Relaxed surfaces of WP (Pnma)

Miller indices refer to the conventional cell with roughly a = 5.7 Å, b = 3.3 Å, c = 6.2 Å. A slab's termination, or an adsorbate's site, needn't be the most stable one. Unless it was free, the lattice is the bulk crystal's, which may come from another functional.

A (101) slab (12 P and 12 W atoms), relaxed in r2SCAN:
24
Lattice="3.2646 0 0 0 8.4536 0 0 0 26.389" pbc="T T F"
P 0.816 7.42 7.421
P 0.816 2.636 7.879
W 2.448 0.649 8.18
W 0.816 5.056 8.338
W 2.448 3.291 9.643
W 0.816 7.653 9.866
P 2.448 5.72 9.958
P 2.448 0.91 10.572
P 0.816 2.989 11.58
P 0.816 6.589 12.162
W 2.448 4.692 12.347
W 0.816 0.581 12.462
W 2.448 7.208 13.927
W 0.816 3.097 14.042
P 2.448 1.2 14.227
P 2.448 4.8 14.809
P 0.816 6.879 15.817
P 0.816 2.069 16.431
W 2.448 0.136 16.523
W 0.816 4.498 16.746
W 2.448 2.733 18.051
W 0.816 7.14 18.209
P 2.448 5.152 18.51
P 2.448 0.369 18.968

A (011) slab (16 P and 16 W atoms), relaxed in r2SCAN:
32
Lattice="5.7378 0 0 0 7.0141 0 0 0 25.2421" pbc="T T F"
P 3.955 0.759 7.322
P 4.651 4.266 7.322
W 5.731 2.098 8.308
W 2.876 5.605 8.308
W 2.952 2.871 8.555
W 5.655 6.378 8.555
P 1.842 0.749 9.104
P 1.027 4.256 9.104
P 4.675 2.777 10.31
P 3.932 6.284 10.31
W 0.093 0.685 10.971
W 2.775 4.192 10.971
W 2.928 1.347 11.344
W 5.679 4.854 11.344
P 1.074 2.766 12.092
P 1.794 6.273 12.092
P 4.663 1.209 13.15
P 3.943 4.716 13.15
W 2.81 2.629 13.898
W 0.059 6.136 13.898
W 5.644 3.29 14.271
W 2.962 6.797 14.271
P 1.063 1.198 14.932
P 1.806 4.705 14.932
P 3.896 3.227 16.138
P 4.711 6.734 16.138
W 2.786 1.104 16.687
W 0.083 4.611 16.687
W 0.007 1.878 16.934
W 2.862 5.385 16.934
P 1.782 3.216 17.92
P 1.087 6.723 17.92

A (210) slab (20 P and 20 W atoms), relaxed in r2SCAN:
40
Lattice="6.2081 0 0 0 8.692 0 0 0 24.9973" pbc="T T F"
P 3.727 3.633 7.357
P 5.585 7.979 7.357
W 4.338 1.35 7.912
W 4.974 5.696 7.912
P 2.433 0.223 8.647
P 0.671 4.569 8.647
W 2.019 2.6 8.885
W 1.085 6.946 8.885
P 5.931 1.897 9.507
P 3.382 6.243 9.507
W 4.341 3.849 9.772
W 4.971 8.195 9.772
W 1.143 0.557 10.937
W 1.961 4.903 10.937
P 2.697 2.556 11.151
P 0.407 6.902 11.151
P 5.823 4.267 11.686
P 3.489 8.613 11.686
W 5.04 1.902 11.903
W 4.272 6.248 11.903
W 1.168 3.003 13.094
W 1.936 7.349 13.094
P 0.385 0.638 13.312
P 2.719 4.984 13.312
P 3.511 2.349 13.846
P 5.801 6.695 13.846
W 4.247 0.002 14.06
W 5.065 4.348 14.06
W 1.867 1.055 15.225
W 1.237 5.401 15.225
P 0.277 3.008 15.49
P 2.827 7.354 15.49
W 4.189 2.304 16.113
W 5.123 6.65 16.113
P 5.537 0.336 16.351
P 3.775 4.682 16.351
W 1.87 3.555 17.086
W 1.234 7.901 17.086
P 2.481 1.271 17.64
P 0.623 5.617 17.64
